Relaxed structures: Zn3Nb on amorphous SiO2

The learned potential PET-MAD made the oxide and the electrode by melting and quenching. DFT then relaxed the atoms toward forces of 0.1 eV/Å.

A periodic stack of oxide and electrode (Nb19O68Si34Zn58), relaxed in r2SCAN:
179
Lattice="10.5 0 0 0 10.5 0 0 0 26.549" pbc="T T T"
Si 5.408 1.247 0.11
Si 2.259 7.476 0.195
O 1.78 5.928 0.325
O 6.537 7.853 0.257
O 3.985 1.913 0.436
Si 5.068 8.596 0.404
O 8.996 9.035 0.417
O 8.307 3.371 0.613
Si 2.785 2.741 1.124
Si 7.92 8.075 1.119
O 6.49 1.544 1.268
O 1.874 8.44 1.444
O 8.74 6.747 1.635
Si 7.839 2.279 1.784
O 1.782 1.787 1.948
O 4.712 8.721 1.97
O 8.953 1.132 2.142
O 3.416 3.831 2.158
O 7.376 8.779 2.462
O 0.041 9.539 2.936
Si 5.87 8.896 3.041
Si 1.62 9.038 2.954
O 7.454 2.951 3.224
Si 9.039 6.367 3.182
Si 9.626 0.323 3.41
Si 1.768 1.402 3.523
O 2.398 10.379 3.501
O 10.238 5.295 3.628
O 5.84 10.344 3.731
Si 3.558 3.805 3.782
O 7.656 5.871 3.879
O 2.212 7.835 3.889
O 0.239 1.323 4.077
O 5.617 7.711 4.072
O 5.05 3.381 4.208
O 2.579 2.585 4.303
O 3.257 5.309 4.336
O 9.671 7.475 4.263
O 8.442 10.43 4.486
Si 6.56 2.98 4.594
Si 6.882 0.051 4.954
Si 2.753 6.733 4.96
Si 10.374 6.19 5.062
O 6.617 1.566 5.424
Si 7.641 5.573 5.496
O 7.121 4.06 5.657
O 1.336 6.342 5.726
Si 5.566 7.748 5.673
O 3.963 7.38 5.906
O 6.359 9.281 5.987
O 9.182 5.677 6.066
O 6.597 6.615 6.202
Zn 0.937 1.573 7.934
Zn 7.215 9.546 7.887
Zn 9.124 0.739 8.385
Zn 9.561 8.662 8.429
Zn 3.372 2.206 8.479
Zn 2.65 10.341 8.53
Zn 1.304 8.023 8.742
Zn 1.559 4.101 8.82
Zn 9.726 3.098 8.903
Zn 5.669 3.123 9.02
Zn 10.209 6.013 9.128
Zn 7.955 7.046 9.241
Zn 5.742 8.159 9.38
Zn 5.784 5.756 9.485
Nb 5.285 0.419 9.628
Zn 8.024 4.659 9.817
Zn 3.458 8.408 9.792
Zn 7.612 2.07 9.923
Zn 3.779 4.324 9.906
Zn 0.396 10.138 9.957
Zn 2.187 6.19 10.104
Zn 1.456 2.071 10.432
Nb 7.646 9.768 10.397
Zn 0.19 4.169 11.037
Zn 2.571 10.417 11.23
Zn 9.569 8.096 11.271
Zn 9.478 0.982 11.477
Zn 3.947 1.942 11.498
Zn 6.89 7.37 11.638
Zn 4.412 6.551 11.659
Nb 5.852 4.095 11.821
Nb 5.164 9.542 11.912
Zn 8.577 3.272 11.974
Zn 0.631 6.429 12.09
Zn 2.511 8.123 12.324
Nb 2.635 4.307 12.376
Zn 8.533 5.678 12.361
Nb 6.598 1.391 12.531
Nb 1.452 2.069 13.152
Nb 8.019 9.605 13.298
Nb 0.37 9.763 13.263
Zn 9.175 1.618 13.82
Nb 0.007 4.381 13.836
Nb 4.579 2.534 14.037
Zn 6.829 6.692 14.036
Nb 3.045 10.345 13.98
Zn 4.633 5.273 14.105
Zn 2.043 6.384 14.136
Zn 4.383 7.864 14.144
Nb 7.334 3.827 14.287
Nb 9.668 7.433 14.256
Zn 5.665 10.13 14.585
Nb 2.34 3.768 15.373
Zn 9.467 10.208 15.6
Nb 7.086 1.617 15.654
Nb 1.587 8.826 15.669
Zn 1.215 1.071 15.766
Zn 9.76 2.749 15.869
Zn 7.512 8.434 15.905
Nb 8.557 5.574 16.115
Zn 0.852 6.069 16.223
Nb 4.031 1.3 16.262
Zn 4.991 4.005 16.348
Zn 3.38 6.379 16.311
Zn 5.86 6.673 16.479
Zn 4.27 8.758 16.537
Zn 9.846 7.824 17.024
Zn 6.099 10.18 17.229
Zn 0.245 4.238 17.636
Zn 2.278 2.586 17.841
Zn 8.359 3.271 17.814
Zn 8.451 0.607 17.865
Zn 0.204 9.991 17.875
Zn 2.654 10.214 17.851
Zn 6 2.281 18.013
Zn 6.65 4.902 17.993
Zn 10.48 1.885 18.49
O 3.287 9.732 20.41
O 3.293 2.095 20.611
O 4.62 4.569 20.59
O 7.83 0.409 20.697
O 4.968 7.324 20.719
O 9.941 9.099 20.885
O 5.784 2.264 21.102
Si 4.487 8.842 21.134
Si 2.92 0.64 21.233
O 5.59 10.046 21.19
Si 4.391 3.106 21.294
O 1.321 0.578 21.425
Si 6.487 0.875 21.506
Si 4.903 5.884 21.543
Si 8.59 9.759 21.561
Si 0.356 9.929 21.994
O 7.52 8.719 22.216
O 6.214 5.432 22.472
O 3.634 5.943 22.568
O 3.934 8.573 22.639
O 9.511 0.055 22.695
O 3.715 0.623 22.679
O 3.887 3.399 22.827
O 7.031 1.129 23.022
O 1.152 9.003 23.04
Si 4.1 9.841 23.627
Si 3.581 4.765 23.692
Si 6.931 8.619 23.746
O 5.685 9.677 24.046
Si 6.29 5.627 24.132
O 6.267 7.235 24.165
Si 7.398 1.618 24.518
O 8.398 2.891 24.511
O 2.156 4.825 24.456
O 8.315 8.752 24.562
Si 1.42 9.263 24.616
O 4.878 5 24.681
O 2.929 9.893 24.762
O 7.533 5.142 25.094
O 0.166 10.104 25.221
O 5.98 1.886 25.274
O 1.431 7.88 25.413
O 8.197 0.593 25.487
Si 9.103 9.773 25.532
Si 8.628 4.023 25.66
O 10.174 4.606 25.655
Si 1.31 4.722 25.861
O 3.854 7.692 26.375
O 1.856 3.372 26.532
O 5.196 10.145 26.499

A periodic stack of oxide and electrode (Nb19O68Si34Zn58), relaxed in r2SCAN:
179
Lattice="10.5 0 0 0 10.5 0 0 0 27.35" pbc="T T T"
O 1.701 6.307 0.103
O 3.9 0.407 0.236
O 2.933 3.993 0.755
O 5.55 8.978 0.988
Si 6.944 8.184 1.096
O 10.298 7.929 1.198
Si 0.79 6.67 1.401
O 8.103 9.244 1.45
Si 4.512 10.109 1.474
O 10.471 5.285 1.636
O 1.959 1.73 2.01
Si 9.558 9.05 2.123
O 3.258 9.292 2.103
O 10.331 10.472 2.053
Si 2.706 3.19 2.174
O 6.805 7.018 2.248
O 5.255 0.716 2.402
O 10.157 2.677 2.529
Si 0.526 1.289 2.695
O 1.717 7.148 2.656
Si 0.133 4.207 2.841
O 4.08 2.943 2.99
O 4.259 6.957 2.962
O 1.737 4.093 3.119
Si 3.016 8.007 3.06
Si 5.748 7.343 3.432
Si 4.843 1.665 3.641
O 9.315 8.478 3.631
O 5.873 8.977 3.752
O 9.857 4.931 4.024
O 0.797 0.82 4.237
O 6.087 2.275 4.518
O 2.93 8.655 4.54
O 3.93 0.759 4.619
O 8.815 2.291 4.778
O 6.028 7 5.019
O 7.537 4.532 5.203
Si 9.122 8.355 5.245
Si 7.358 2.898 5.256
Si 9.068 5.157 5.399
Si 6.138 8.637 5.353
Si 3.509 9.907 5.416
Si 0.687 0.182 5.729
O 9.149 6.766 5.687
O 7.671 8.961 5.763
O 10.28 9.33 5.844
O 4.897 9.346 6.145
Si 9.403 2.523 6.328
O 2.193 10.358 6.273
O 9.812 4.113 6.457
O 10.496 1.379 6.636
O 7.783 2.451 6.853
Zn 8.053 2.068 8.999
Zn 0.365 6.636 9.078
Zn 2.336 0.137 9.314
Zn 2.45 8.084 9.269
Zn 6.726 10.481 9.303
Zn 0.032 1.325 9.358
Zn 4.494 1.331 9.428
Zn 4.495 9.316 9.35
Zn 2.806 5.582 9.499
Zn 8.861 8.025 9.62
Zn 2.272 2.611 9.756
Zn 5.229 6.156 9.894
Zn 4.509 3.826 10.228
Zn 7.09 4.352 10.18
Zn 0.412 9.299 10.226
Zn 6.563 8.28 10.375
Zn 0.894 4.461 10.534
Zn 6.404 2.112 10.801
Zn 9.237 5.618 10.761
Nb 9.243 2.814 11.209
Nb 8.724 0.076 11.315
Zn 1.443 7.045 11.351
Zn 1.063 1.065 11.607
Zn 4.219 7.736 11.563
Zn 5.546 10.328 11.626
Zn 6.994 6.264 11.717
Zn 2.818 9.766 11.9
Zn 9.586 7.873 12.102
Zn 3.228 5.182 12.182
Nb 3.903 1.858 12.311
Zn 1.46 3.221 12.762
Zn 5.479 3.952 12.826
Zn 6.917 8.756 12.99
Zn 0.492 9.6 13.169
Nb 7.105 1.534 13.286
Nb 8.283 4.046 13.32
Nb 0.185 5.488 13.295
Zn 9.899 1.619 13.532
Nb 2.515 7.448 13.749
Nb 5.342 6.547 13.879
Zn 8.178 6.677 13.913
Nb 4.463 9.502 14.137
Nb 2.387 0.982 14.225
Zn 8.619 9.92 14.283
Nb 3.152 4.329 14.756
Nb 4.863 2.106 14.976
Zn 10.045 7.872 15.123
Nb 0.5 3.355 15.411
Nb 6.535 4.336 15.358
Zn 0.195 0.38 15.536
Zn 6.624 0.148 15.584
Zn 1.23 6.109 15.742
Nb 6.765 7.957 15.777
Zn 1.977 9.066 15.761
Nb 8.464 2.223 15.891
Nb 3.927 6.897 15.993
Nb 8.926 5.342 16.125
Nb 4.29 10.049 16.735
Zn 2.675 2.095 16.81
Zn 8.876 9.908 16.905
Zn 4.578 4.004 17.27
Zn 2.074 4.503 17.434
Zn 5.827 1.802 17.518
Zn 6.392 5.989 17.605
Zn 0.155 1.39 17.723
Zn 8.554 7.571 17.805
Zn 7.326 3.761 17.946
Zn 9.989 3.758 17.998
Zn 0.312 6.4 18.07
Zn 2.49 7.992 18.102
Zn 6.758 9.813 18.081
Zn 2.107 0.026 18.193
Zn 5.118 7.964 18.239
Zn 0.187 8.974 18.335
Zn 8.19 1.365 18.501
Zn 3.756 5.832 18.657
Zn 4.593 0.199 19.177
O 0.263 3.375 20.154
O 2.599 2.367 20.996
O 4.969 1.024 21.156
Si 1.002 2.311 21.227
O 6.205 5.847 21.162
O 0.499 0.784 21.379
Si 10.3 4.36 21.429
O 8.69 4.458 21.388
O 0.211 8.528 21.386
Si 4.019 2.314 21.717
O 0.388 5.853 21.709
O 4.808 3.692 21.76
Si 7.665 5.609 21.902
O 8.538 6.968 21.963
Si 10.142 7.218 22.179
Si 0.366 9.923 22.242
Si 5.443 5.031 22.396
O 0.518 3.299 22.466
Si 4.981 0.388 22.709
O 4.279 9.442 22.828
O 9.487 9.94 23.13
O 3.952 1.6 23.195
O 6.884 4.94 23.216
O 1.676 9.749 23.19
O 4.304 5.695 23.303
O 6.382 0.482 23.5
O 10.299 7.583 23.784
Si 3.028 9.204 23.877
O 2.951 7.649 24.31
Si 9.356 8.815 24.327
O 7.909 8.119 24.529
O 0.137 1.73 24.66
Si 4.022 6.485 24.693
Si 6.54 0.612 25.134
O 5.414 7.198 25.139
O 3.392 10.061 25.183
O 8.022 1.183 25.502
Si 6.686 8.08 25.594
O 9.777 9.732 25.62
Si 9.625 0.875 25.677
O 5.257 1.468 25.655
O 3.431 5.435 25.792
O 6.308 9.645 25.771
Si 1.011 2.359 25.938
O 2.555 1.889 25.951
Si 3.784 0.855 26.065
O 1.162 3.969 26.167
Si 2.317 4.909 26.879
O 10.429 1.573 26.962
O 7.211 7.497 27.008

A periodic stack of oxide and electrode (Nb19O68Si34Zn58), relaxed in r2SCAN:
179
Lattice="10.5 0 0 0 10.5 0 0 0 27.5106" pbc="T T T"
O 0.977 2.747 0.153
Si 3.228 5.933 0.158
Si 1.719 10.156 0.255
Si 0.536 7.219 0.638
O 1.151 8.701 0.585
O 1.715 6.109 0.728
O 4.093 5.042 1.225
Si 4.118 3.402 1.323
O 6.64 8.867 1.254
O 1.6 0.626 1.545
Si 1.351 2.234 1.659
O 9.997 7.212 1.855
O 5.349 2.712 2.098
O 2.74 2.956 2.064
O 7.227 0.773 2.337
Si 7.082 9.649 2.601
O 0.141 2.544 2.693
Si 6.442 2.013 3.07
O 8.523 9.052 3.127
Si 9.624 7.843 3.292
O 7.308 3.271 3.639
O 5.783 9.403 3.572
O 3.41 0.512 4.056
O 8.92 6.651 4.116
O 0.555 8.138 4.06
Si 0.04 2.905 4.284
O 5.84 1.277 4.39
O 0.104 4.528 4.411
Si 4.906 10.436 4.483
O 4.906 5.174 4.83
O 1.332 2.175 4.894
O 9.169 2.465 5.099
Si 9.671 5.65 5.139
Si 2.768 1.528 5.194
Si 7.82 3.436 5.189
O 2.576 6.427 5.151
O 3.863 2.711 5.34
Si 1.346 7.499 5.372
Si 4.916 3.824 5.778
O 8.425 4.832 5.784
Si 3.988 6.064 5.902
O 4.624 9.771 5.919
O 6.433 3.287 6.079
O 0.149 6.579 6.07
O 1.995 8.721 6.179
O 2.604 0.701 6.567
O 4.545 7.252 6.758
Si 3.213 9.665 6.83
O 4.079 4.675 6.953
Zn 4.842 7.458 8.636
Zn 3.7 4.279 8.905
Zn 3.291 9.511 9.148
Zn 1.294 3.487 9.191
Zn 9.678 5.104 9.194
Zn 1.594 5.964 9.152
Zn 7.181 6.592 9.249
Zn 6.93 9.186 9.205
Zn 7.287 1.406 9.532
Zn 3.276 1.789 9.549
Zn 9.574 2.418 9.522
Zn 9.257 10.407 9.535
Zn 1.032 0.795 9.632
Zn 7.492 4.051 9.928
Zn 5.233 0.303 10.198
Zn 5.35 2.878 10.246
Zn 8.929 8.122 10.303
Zn 0.834 8.941 10.432
Zn 5.137 5.64 10.517
Zn 2.877 7.487 10.707
Zn 5.138 8.465 11.112
Zn 2.575 4.827 11.329
Zn 0.354 6.65 11.261
Zn 8.306 5.906 11.357
Zn 10.392 4.132 11.455
Zn 1.504 2.339 11.58
Zn 7.634 10.059 11.578
Nb 2.863 10.431 11.635
Nb 8.285 2.349 12.094
Nb 10.231 0.261 12.357
Zn 3.775 2.802 12.406
Nb 6.193 3.936 12.626
Nb 5.723 1.074 12.907
Nb 4.172 6.506 13.052
Nb 9.372 8.213 13.105
Zn 6.443 8.709 13.28
Nb 1.554 8.507 13.378
Zn 9.224 5.087 13.517
Zn 7.002 6.329 13.502
Zn 1.213 5.729 13.558
Nb 2.35 1.014 13.918
Zn 4.019 9.252 13.925
Nb 10.454 2.639 13.961
Nb 8.067 0.407 14.32
Zn 2.819 4.098 14.576
Nb 7.644 3.192 14.735
Zn 5.236 4.871 15.012
Nb 4.826 2.079 15.193
Nb 0.026 10.25 15.285
Nb 2.984 6.916 15.375
Zn 5.736 7.34 15.433
Zn 0.194 7.429 15.521
Zn 5.761 9.979 15.55
Zn 8.069 8.516 15.642
Zn 8.347 6.006 15.71
Nb 0.207 4.494 15.86
Nb 2.058 2.013 16.23
Nb 2.477 9.617 16.357
Nb 9.317 2.217 16.529
Zn 6.84 1.351 17.015
Zn 6.502 3.904 17.132
Zn 2.388 4.678 17.388
Zn 4.58 5.591 17.505
Zn 4.583 8.226 17.492
Zn 8.715 10.26 17.527
Zn 4.676 0.35 17.608
Zn 4.265 3.031 17.763
Zn 8.711 4.666 17.838
Zn 6.74 6.508 17.823
Zn 0.457 0.63 17.924
Zn 0.43 8.676 17.906
Zn 0.217 6.156 17.972
Zn 2.4 7.259 18.01
Zn 6.699 9.149 18.064
Zn 0.555 3.224 18.305
Zn 8.788 7.654 18.277
Zn 2.688 1.153 18.704
O 8.241 2.026 20.427
O 0.162 3.234 20.597
O 0.324 0.54 20.913
Si 9.819 1.845 20.963
O 0.796 8.355 21.155
O 1.354 5.628 21.296
Si 0.574 4.275 21.792
O 6.722 0.539 21.942
Si 0.546 9.772 21.948
Si 7.671 1.866 21.998
Si 1.361 7.095 22.036
O 9.251 1.859 22.511
O 9.759 4.78 22.621
O 2.84 7.522 22.563
O 9.646 9.633 22.737
O 1.456 3.366 22.813
O 4.588 9.496 22.813
O 1.887 9.929 22.899
O 6.881 2.883 23.008
Si 5.955 10.281 23.176
O 0.381 6.994 23.331
Si 3.145 8.937 23.329
O 7.124 9.267 23.715
Si 10.12 5.692 23.932
Si 8.693 9.644 24.029
O 5.52 0.978 24.197
Si 6.138 2.481 24.415
Si 1.277 3.393 24.432
O 8.646 0.607 24.698
O 5.079 3.617 24.83
O 0.727 4.877 24.8
O 8.827 6.104 24.798
O 3.214 8.688 24.935
O 0.214 2.369 25.059
O 2.659 2.944 25.095
O 9.329 8.645 25.102
O 7.071 2.345 25.731
Si 3.856 3.653 25.892
Si 8.951 7.304 25.898
Si 8.057 1.131 26.112
O 3.364 5.147 26.251
O 5.455 8.984 26.28
Si 3.882 8.745 26.422
O 0.867 0.334 26.566
Si 0.216 1.816 26.572
O 7.607 7.604 26.721
O 10.194 6.899 26.819
O 7.492 10.348 26.875
O 9.189 1.746 27.065
Si 6.793 8.937 27.169
O 4.179 2.879 27.282
O 3.751 7.413 27.327
O 3.241 9.974 27.255

A periodic stack of oxide and electrode (Nb19O68Si34Zn58), relaxed in r2SCAN:
179
Lattice="10.5 0 0 0 10.5 0 0 0 26.4919" pbc="T T T"
Si 1.37 2.36 0.103
Si 7.338 4.124 0.165
O 3.471 8.845 0.179
O 6.012 5.039 0.282
O 10.488 2.931 0.73
O 8.624 4.841 0.831
Si 4.55 5.479 0.817
O 7.119 2.744 0.988
O 8.043 8.905 0.995
O 2.557 2.379 1.163
O 0.636 5.4 1.365
Si 9.986 4.271 1.483
O 4.541 6.911 1.588
Si 3.457 8.116 1.644
O 4.016 4.408 1.894
O 1.973 7.571 1.969
O 4.933 1.944 2.143
Si 3.62 2.887 2.25
Si 8.955 8.791 2.317
Si 6.46 2.385 2.414
Si 0.751 6.638 2.406
O 9.844 7.447 2.394
O 9.985 10.032 2.396
O 3.82 9.154 2.819
O 9.772 4.019 3.079
O 7.331 1.242 3.17
O 0.908 1.455 3.407
O 6.412 3.683 3.427
O 7.948 8.961 3.591
Si 0.069 0.131 3.77
O 3.033 2.849 3.757
O 0.943 5.924 3.862
O 7.365 6.465 3.859
Si 0.027 4.672 4.376
Si 4.263 9.362 4.355
O 4.653 0.414 4.544
Si 7.056 7.959 4.46
Si 1.761 2.242 4.553
O 5.541 8.395 4.637
O 0.92 9.56 4.613
Si 7.945 1.184 4.691
O 9.385 0.547 4.787
Si 6.619 3.533 5.032
O 0.896 3.518 5.108
O 8.01 2.719 5.225
O 9.389 5.323 5.345
Si 7.924 5.947 5.322
O 3.189 9.093 5.531
O 6.917 0.431 5.695
O 2.082 1.138 5.706
O 5.414 2.666 5.665
Si 5.393 1.036 5.842
O 6.779 4.922 5.835
O 7.699 7.479 5.966
Si 1.824 9.968 5.96
O 4.793 0.778 7.289
Zn 3.079 7.786 8.137
Zn 7.494 7.823 8.132
Zn 0.956 9.335 8.163
Zn 0.948 6.544 8.281
Zn 5.141 2.64 8.369
Zn 3.404 5.276 8.434
Zn 5.313 9.712 8.357
Zn 9.114 3.023 8.635
Zn 7.031 4.496 8.555
Zn 9.235 5.556 8.55
Zn 0.863 4.111 8.845
Zn 0.925 1.6 9.012
Zn 5.169 7.024 9.24
Zn 9.091 10.486 9.207
Zn 9.556 8.015 9.555
Zn 7.283 1.633 9.776
Zn 2.923 2.883 9.844
Zn 3.762 9.091 10.272
Zn 4.87 1.156 10.394
Nb 5.163 4.392 10.372
Nb 6.874 9.194 10.394
Zn 1.5 7.8 10.483
Zn 2.233 5.429 10.634
Nb 7.365 6.475 10.645
Zn 0.733 10.202 10.621
Zn 10.188 5.851 10.943
Zn 9.825 2.073 10.956
Zn 8.072 3.944 10.981
Zn 2.805 1.232 11.883
Zn 8.455 0.161 12.014
Zn 6.622 2.279 12.156
Nb 4.4 6.969 12.221
Zn 4.881 10.008 12.305
Zn 3.22 4.21 12.374
Zn 0.566 3.753 12.491
Nb 9.826 8.252 12.513
Nb 2.306 9.108 12.637
Nb 7.105 8.174 12.886
Nb 5.888 4.943 12.967
Nb 0.477 0.678 13.167
Nb 1.291 6.381 13.233
Nb 8.739 5.414 13.294
Zn 4.545 2.394 13.529
Zn 8.959 2.523 13.46
Zn 6.353 0.514 14.071
Zn 2.099 2.685 14.252
Zn 5.062 8.796 14.386
Nb 3.163 0.121 14.7
Nb 9.004 10.459 14.715
Zn 3.111 7.598 14.789
Zn 0.822 8.897 14.801
Nb 6.769 3.33 14.927
Nb 3.735 4.886 14.918
Nb 6.148 6.368 15.095
Nb 9.271 7.062 15.117
Nb 10.408 4.193 15.249
Zn 7.159 8.85 15.784
Nb 0.653 0.946 16.077
Zn 4.519 2.436 16.093
Zn 1.568 6.157 16.111
Zn 8.697 2.371 16.358
Zn 6.587 0.907 16.611
Zn 2.242 3.392 16.733
Zn 8.035 4.997 16.664
Zn 9.993 9.078 16.925
Zn 4.813 9.313 16.948
Zn 2.238 9.09 17.016
Zn 5.396 4.628 17.098
Zn 3.874 6.868 17.052
Zn 3.056 0.933 17.343
Zn 10.268 5.366 17.683
Zn 6.406 7.158 17.662
Zn 0.089 2.871 17.834
Zn 9.148 0.632 18.044
Zn 8.799 7.26 18.267
Zn 0.887 7.43 18.254
Zn 7.409 9.433 18.292
O 5.029 4.118 19.404
O 7.586 3.258 20.327
O 2.7 2.391 20.407
O 10.408 3.407 20.513
Si 3.812 3.639 20.498
Si 6.207 4.095 20.639
O 2.535 4.677 20.79
Si 1.489 3.39 21.03
Si 8.96 2.831 21.143
O 6.591 5.578 21.17
O 9.203 1.231 21.278
O 8.609 7.277 21.356
O 0.099 9.402 21.384
O 5.027 3.446 21.621
Si 9.646 8.262 22.115
Si 7.378 6.573 22.178
Si 9.817 0.106 22.25
O 1.284 3.064 22.601
O 8.594 3.326 22.63
O 6.467 7.749 22.833
O 8.775 9.478 22.85
O 10.467 7.345 23.168
O 7.994 5.734 23.417
O 0.084 0.75 23.539
O 2.245 5.135 23.738
Si 8.627 4.326 23.89
Si 1.2 3.926 23.959
Si 6.094 8.523 24.204
O 4.737 9.483 24.172
O 10.191 4.439 24.27
O 3.055 7.518 24.34
Si 0.172 7.676 24.749
O 0.905 9.117 24.839
Si 0.268 0.081 25.029
Si 2.503 6.144 24.957
O 7.198 9.375 24.968
O 7.724 3.788 25.115
Si 4.047 8.423 25.22
O 1.748 3.191 25.268
O 5.435 7.518 25.334
O 1.038 6.567 25.519
O 9.239 7.794 25.48
O 9.345 10.45 25.775
Si 8.436 9.13 25.937
O 1.218 0.864 26.039
O 3.465 5.553 26.099

A periodic stack of oxide and electrode (Nb19O68Si34Zn58), relaxed in r2SCAN:
179
Lattice="10.5 0 0 0 10.5 0 0 0 27.4734" pbc="T T T"
O 6.073 4.306 0.054
Si 1.1 5.969 0.239
O 1.735 1.681 0.444
Si 0.8 3.026 0.601
O 4.987 7.917 0.673
O 7.686 9.49 0.729
O 1.334 4.51 0.923
O 1.252 9.615 0.949
O 0.628 7.056 1.351
Si 5.973 5.008 1.493
O 4.482 5.611 1.71
O 7.212 6.12 1.652
O 10.207 2.779 1.786
Si 4.32 7.224 1.962
Si 1.348 8.369 1.989
O 2.864 7.862 2.243
Si 7.83 9.973 2.235
O 6.728 0.708 2.286
O 9.333 0.023 2.515
O 6.548 4.188 2.823
O 9.207 4.876 3.11
Si 7.682 5.396 3.068
Si 9.987 3.467 3.237
O 5.187 7.502 3.266
O 7.558 8.773 3.311
O 0.654 8.895 3.377
Si 5.909 0.952 3.634
Si 10.402 10.304 3.726
O 1.081 0.944 3.914
O 4.534 1.764 3.94
O 0.93 3.568 4.01
Si 6.513 7.782 4.118
O 5.505 9.966 4.14
O 9.103 2.511 4.191
O 7.37 6.395 4.295
O 6.959 1.484 4.739
Si 1.273 2.249 4.902
O 9.493 0.022 5.087
Si 4.073 1.59 5.53
Si 9.238 1.587 5.528
O 2.689 2.364 5.63
O 5.907 8.117 5.638
Si 5.365 9.643 5.737
O 3.96 10.492 5.986
O 0.19 2.089 6.135
Si 6.682 1.464 6.355
O 5.257 2.253 6.47
O 6.419 10.405 6.725
O 8.196 1.886 6.756
Zn 0.341 2.438 8.429
Zn 2.328 3.879 8.693
Zn 0.244 5.131 8.828
Zn 4.332 5.244 8.991
Zn 2.538 1.44 9.248
Zn 0.916 7.644 9.24
Zn 0.774 10.144 9.287
Zn 4.627 2.837 9.4
Zn 8.993 8.619 9.381
Zn 8.981 0.694 9.52
Zn 8.848 3.527 9.451
Zn 6.627 4.642 9.478
Zn 3.129 8.982 9.487
Zn 8.612 6.148 9.553
Zn 4.735 0.339 9.702
Zn 6.545 7.47 9.868
Zn 6.865 2.067 10.048
Zn 7.005 9.951 10.227
Zn 2.103 5.721 10.501
Zn 4.411 6.785 10.842
Nb 0.119 1.952 11.179
Zn 2.668 3.207 11.242
Zn 2.41 0.132 11.399
Zn 10.054 4.654 11.413
Zn 10.182 7.101 11.429
Zn 5.092 4.282 11.545
Zn 10.129 9.571 11.54
Zn 2.266 8.029 11.615
Zn 7.695 3.888 11.832
Nb 5.059 9.151 11.888
Nb 5.012 1.515 12.199
Zn 7.742 8.283 12.199
Nb 8.185 0.968 12.334
Zn 6.415 6.058 12.697
Zn 1.456 4.879 12.982
Zn 2.15 1.697 13.283
Zn 0.078 0.398 13.507
Zn 3.766 3.647 13.495
Nb 3.7 6.493 13.493
Nb 9.64 3.082 13.657
Nb 9.024 6.024 13.764
Nb 3.463 9.642 13.838
Nb 1.005 7.663 13.964
Nb 6.493 3.027 14.066
Zn 6.171 0.17 14.29
Nb 5.773 8.026 14.586
Nb 8.999 8.892 14.591
Zn 8.522 1.106 15.046
Nb 4.021 1.683 15.343
Zn 0.575 5.031 15.338
Zn 5.728 5.461 15.286
Zn 1.392 2.601 15.429
Nb 1.59 10.029 15.483
Zn 3.225 4.629 15.602
Nb 8.4 3.994 15.898
Zn 7.804 6.83 16.011
Nb 3.169 7.311 16.03
Nb 10.433 7.402 16.41
Zn 6.504 1.504 16.581
Nb 4.375 9.835 16.61
Nb 7.518 9.552 16.666
Zn 5.378 3.567 16.906
Zn 5.82 7.51 17.371
Zn 1.964 1.098 17.55
Zn 8.863 1.636 17.475
Zn 0.216 3.292 17.482
Zn 10.062 9.947 17.51
Zn 2.799 3.426 17.731
Zn 1.608 5.717 17.737
Zn 6.87 5.233 17.886
Zn 1.793 8.913 17.869
Zn 9.448 5.398 18.018
Zn 4.297 5.507 17.995
Zn 4.423 1.522 18.211
Zn 8.576 7.825 18.378
Zn 3.805 7.908 18.694
Zn 5.912 9.886 18.762
O 9.191 4.208 20.311
O 1.124 2.77 20.721
O 1.086 5.507 20.67
Si 0.244 4.117 20.935
O 2.307 0.343 21.641
O 2.347 7.975 21.685
Si 1.41 1.706 21.934
Si 8.596 4.516 21.854
Si 1.776 6.411 21.88
O 8.483 6.127 21.997
O 9.452 8.551 21.981
O 10.417 0.977 22.123
O 7.263 3.786 22.392
O 2.917 5.36 22.396
O 10.065 4.057 22.474
Si 2.214 9.429 22.496
Si 9.906 9.996 22.654
Si 9.503 7.117 22.791
O 0.539 6.615 22.884
O 2.197 2.731 23.029
O 4.707 3.529 23.247
O 0.798 9.478 23.334
Si 3.158 4.056 23.37
O 8.507 10.304 23.38
Si 6.274 3.25 23.594
O 3.276 9.608 23.701
O 6.618 1.662 23.832
O 9.046 7.019 24.336
Si 7.9 0.857 24.42
O 9.11 1.9 24.755
O 2.907 4.798 24.833
O 6.623 4.006 24.968
O 2.379 7.583 24.979
Si 2.837 9.156 25.203
Si 3.1 6.235 25.591
O 7.633 0.027 25.786
O 4.677 6.596 25.762
Si 9.203 6.699 25.913
O 1.797 10.176 25.953
O 6.63 8.206 26.13
O 4.178 9.185 26.091
Si 9.44 2.126 26.318
Si 7.267 4.201 26.431
O 8.114 5.579 26.361
O 0.1 6.067 26.445
Si 5.118 7.954 26.547
O 9.121 8.208 26.533
O 0.126 3.178 26.597
Si 7.816 9.159 26.654
O 8.105 2.871 26.895
O 10.04 0.717 26.96
O 2.572 6.245 27.121
Si 1.101 0.275 27.308
